Relaxed surfaces of HfTi5N6 (C2/m)

Miller indices refer to the conventional cell with roughly a = 5.3 Å, b = 9.2 Å, c = 5.3 Å, beta = 109.4°. A slab's termination, or an adsorbate's site, needn't be the most stable one. Unless it was free, the lattice is the bulk crystal's, which may come from another functional.

A (021) slab (3 Hf, 18 N and 15 Ti atoms), relaxed in RPBE with the first 23 atoms held:
36
Lattice="5.3081 0 0 -0.8929 6.7979 0 0 0 24.8825" pbc="T T F"
Ti -0.28 4.226 6.446
N 4.281 6.072 6.516
Ti 4.388 1.156 6.967
N 3.517 3.194 6.999
Ti 2.712 5.166 7.517
N 2.727 0.395 7.638
Ti 1.912 2.362 7.948
N 0.888 4.242 8.138
Hf 0.071 6.271 8.454
N 0.004 1.426 8.765
Ti 4.449 3.347 9.034
N 3.511 5.301 9.358
Ti 3.547 0.482 9.637
N 2.647 2.436 9.882
Ti 1.773 4.393 10.194
N 0.9 6.349 10.506
Ti 0.893 1.506 10.75
N 0.036 3.485 11.029
Ti 4.427 5.457 11.35
N 4.447 0.563 11.605
Hf 3.547 2.552 11.887
N 2.647 4.541 12.169
Ti 1.773 6.445 12.424
N 1.724 1.601 12.727
Ti 0.889 3.603 12.981
N -0.026 5.534 13.333
Ti 5.215 0.64 13.624
N 4.445 2.652 13.893
Ti 3.504 4.598 14.384
N 2.617 6.563 14.439
Ti 2.581 1.699 14.537
N 1.78 3.651 14.981
Hf 0.795 5.724 15.281
N 0.983 0.916 15.553
Ti 0.182 2.793 15.593
N 4.554 4.462 16.028

A (021) slab with CO added as an adsorbate (1 C, 3 Hf, 18 N, 1 O and 15 Ti atoms), relaxed in RPBE with the first 23 atoms held:
38
Lattice="5.3081 0 0 -0.8929 6.7979 0 0 0 24.8825" pbc="T T F"
N 4.561 4.468 6.346
N 0.991 0.918 6.822
Ti 0.189 2.796 6.773
Hf 0.803 5.727 7.092
N 1.792 3.655 7.38
Ti 2.596 1.703 7.83
N 2.625 6.566 7.94
Ti 3.513 4.601 7.991
N 4.448 2.652 8.481
Ti -0.083 0.644 8.751
N -0.02 5.537 9.041
Ti 0.893 3.599 9.358
N 1.75 1.62 9.637
Ti 1.773 6.445 9.958
N 2.647 4.541 10.213
Hf 3.547 2.552 10.495
N 4.447 0.563 10.777
Ti 4.427 5.457 11.032
N 0.036 3.485 11.353
Ti 0.893 1.506 11.633
N 0.9 6.349 11.877
Ti 1.773 4.393 12.189
N 2.647 2.436 12.501
Ti 3.529 0.485 12.667
N 3.536 5.314 12.999
Ti 4.449 3.312 13.268
N 0.003 1.423 13.617
Hf 0.079 6.286 13.942
N 0.864 4.253 14.22
N 2.77 0.374 14.69
Ti 1.723 2.379 14.711
Ti 2.72 5.217 14.823
N 3.525 3.272 15.214
Ti 4.432 1.192 15.496
N 4.271 6.029 15.83
Ti -0.283 4.1 15.993
C 0.842 2.309 16.431
O -0.154 2.359 17.291

A (021) slab (3 Hf, 18 N and 15 Ti atoms), relaxed in RPBE with the first 23 atoms held:
36
Lattice="5.3081 0 0 -0.8929 6.7979 0 0 0 24.8825" pbc="T T F"
N 4.561 4.468 6.346
N 0.991 0.918 6.822
Ti 0.189 2.796 6.773
Hf 0.803 5.727 7.092
N 1.792 3.655 7.38
Ti 2.596 1.703 7.83
N 2.625 6.566 7.94
Ti 3.513 4.601 7.991
N 4.448 2.652 8.481
Ti -0.083 0.644 8.751
N -0.02 5.537 9.041
Ti 0.893 3.599 9.358
N 1.75 1.62 9.637
Ti 1.773 6.445 9.958
N 2.647 4.541 10.213
Hf 3.547 2.552 10.495
N 4.447 0.563 10.777
Ti 4.427 5.457 11.032
N 0.036 3.485 11.353
Ti 0.893 1.506 11.633
N 0.9 6.349 11.877
Ti 1.773 4.393 12.189
N 2.647 2.436 12.501
Ti 3.558 0.448 12.668
N 3.551 5.305 12.982
Ti 4.457 3.35 13.338
N 0.01 1.422 13.601
Hf 0.089 6.27 13.919
N 0.902 4.238 14.234
Ti 1.93 2.36 14.426
N 2.747 0.393 14.713
Ti 2.734 5.162 14.839
Ti 4.401 1.151 15.387
N 3.532 3.189 15.369
Ti -0.27 4.225 15.921
N 4.291 6.076 15.85
